Relaxed point defects in W2AlB2 (I-4m2)

Each is one defect in a periodic cell, named by the atoms that it adds and removes. Nearby atoms may have rearranged, and its site needn't be the most stable one. Unless it was free, the lattice is the bulk crystal's, which may come from another functional.

One Al vacancy (Al17B36W36), relaxed in r2SCAN:
89
Lattice="9.4558 0 0 -4.7279 -4.7279 11.1425 0 -18.9116 22.285" pbc="T T T"
B 0 -1.572 2.983
B 3.146 -1.573 2.958
B 6.309 -1.573 2.958
B 3.151 -3.152 3.945
B 6.305 -3.152 3.945
B 0 -3.152 3.965
W 0 -3.152 6.437
W 3.138 -3.152 6.408
W 6.318 -3.152 6.408
B 4.728 -4.743 7.122
B 1.576 -4.726 7.177
B 7.88 -4.726 7.177
B 0 -4.722 8.176
B 3.149 -4.732 8.158
B 6.307 -4.732 8.158
W 1.59 -6.292 8.921
W 4.728 -6.292 8.894
W 7.866 -6.292 8.921
Al 0 -7.88 10.484
Al 3.171 -7.88 10.451
Al 6.285 -7.88 10.451
Al 0 -4.713 10.452
Al -3.308 -4.574 10.515
Al 3.308 -4.574 10.515
Al 1.621 -9.5 11.806
Al 7.835 -9.5 11.806
Al -1.621 -6.26 11.806
Al 1.621 -6.26 11.806
Al 4.728 -9.469 11.851
Al 4.728 -6.291 11.851
W 0 -11.033 13.374
W 3.156 -11.037 13.41
W 6.3 -11.037 13.41
W -3.154 -7.88 13.367
W 0 -7.88 13.354
W 3.154 -7.88 13.367
B -1.581 -9.459 14.101
B 1.581 -9.459 14.101
B 4.728 -9.46 14.125
B -1.58 -11.031 15.113
B 1.58 -11.031 15.113
B 4.728 -11.047 15.111
W 0 -12.608 15.848
W -3.152 -9.46 15.844
W 0 -9.451 15.829
W 3.152 -9.46 15.844
W 3.162 -12.608 15.851
W 6.294 -12.608 15.851
W 1.589 -14.181 17.578
W 4.728 -14.185 17.594
W 7.867 -14.181 17.578
W -1.589 -11.034 17.578
W 1.589 -11.034 17.578
W 4.728 -11.031 17.594
B 0 -12.608 18.305
B 3.159 -12.608 18.338
B 6.297 -12.608 18.338
B 1.579 -15.755 19.3
B 4.728 -15.766 19.318
B 7.877 -15.755 19.3
B -1.574 -12.608 19.31
B 1.574 -12.608 19.31
B 4.728 -12.608 19.332
W 0 -14.196 20.036
W 3.138 -14.195 20.064
W 6.318 -14.195 20.064
Al 4.728 -15.775 21.595
Al -1.42 -15.913 21.657
Al 1.42 -15.913 21.657
Al 3.139 -17.336 22.992
Al 6.316 -17.336 22.992
W 4.728 -18.91 24.516
W -1.572 -18.907 24.553
W 1.572 -18.907 24.553
B 0 -17.336 25.182
B -3.147 -17.336 25.271
B 3.147 -17.336 25.271
B -3.148 -18.912 26.255
B 0 -18.896 26.253
B 3.148 -18.912 26.255
W -1.576 -20.484 26.986
W 1.576 -20.484 26.986
W 4.728 -20.493 26.971
B 4.728 -20.472 29.407
B -1.576 -20.489 29.462
B 1.576 -20.489 29.462
W 4.728 -22.064 31.047
W -1.588 -22.064 31.19
W 1.588 -22.064 31.19
